Relaxed point defects in ScSiS3 (R-3)

Each is one defect in a periodic cell, named by the atoms that it adds and removes. Nearby atoms may have rearranged, and its site needn't be the most stable one. Unless it was free, the lattice is the bulk crystal's, which may come from another functional.

One Si vacancy (S42Sc14Si13, net moment 2 μB), relaxed in r2SCAN:
69
Lattice="3.1162 8.9958 -6.5876 -6.2325 7.1967 6.5876 6.2325 17.9917 6.5876" pbc="T T T"
S 2.158 10.657 -5.257
S 1.053 16.194 -1.66
S 1.043 5.404 -1.642
S 1.032 8.991 -1.618
S 1.042 12.587 -1.642
S 4.167 14.401 -1.602
S 4.162 17.995 -1.593
Si -0.006 10.802 -1.155
Si 3.1 16.194 -1.138
Si 6.242 21.603 -1.138
Sc 0.001 3.526 -0.012
Sc -0.002 7.173 -0.028
Sc 3.116 8.996 -0.043
Sc 3.097 12.607 -0.028
Sc -0.063 14.429 -0.012
Sc -0.062 17.955 -0.011
Sc 6.232 17.992 0.02
Sc 3.095 19.78 0.005
Si -0.007 10.81 1.115
Si 3.107 16.19 1.132
Si 6.235 21.599 1.132
S -1.198 16.192 1.33
S 8.389 25.327 1.33
S -1.036 5.408 1.605
S 2.078 7.204 1.57
S -1.027 8.99 1.58
S 2.084 10.79 1.57
S -1.03 12.582 1.637
S 2.085 14.385 1.605
S 5.195 16.184 1.595
S 2.085 17.991 1.62
S -1.033 19.804 1.637
S 5.186 19.794 1.595
S 2.077 21.604 1.58
S 5.183 23.386 1.605
S 4.149 14.38 4.928
S 1.031 16.193 4.945
S 4.147 21.602 4.928
S -2.067 10.798 4.96
S 1.039 12.58 4.985
S -2.07 14.39 4.97
S -2.079 18 4.97
S 1.031 19.799 4.96
S 1.033 23.394 4.995
S 4.143 25.195 4.985
S 1.038 26.98 4.995
S 4.152 28.776 4.96
S -5.273 8.858 5.235
S 4.314 17.992 5.235
Si -3.119 12.585 5.432
Si 0.009 17.994 5.432
Si 3.123 23.374 5.45
Sc 0.021 14.404 6.56
Sc 3.178 16.229 6.576
Si 6.232 17.992 6.576
Sc 3.179 19.755 6.576
Sc 0.02 21.577 6.593
Sc 3.118 27.011 6.593
Sc 3.116 30.658 6.576
Si -3.126 12.581 7.703
Si 0.016 17.99 7.703
Si 3.123 23.383 7.72
S -1.046 16.189 8.158
S 2.063 17.99 8.225
S -1.05 19.783 8.167
S 2.074 21.597 8.207
S 2.084 25.194 8.183
S 2.073 28.78 8.207
S 0.959 23.527 11.822
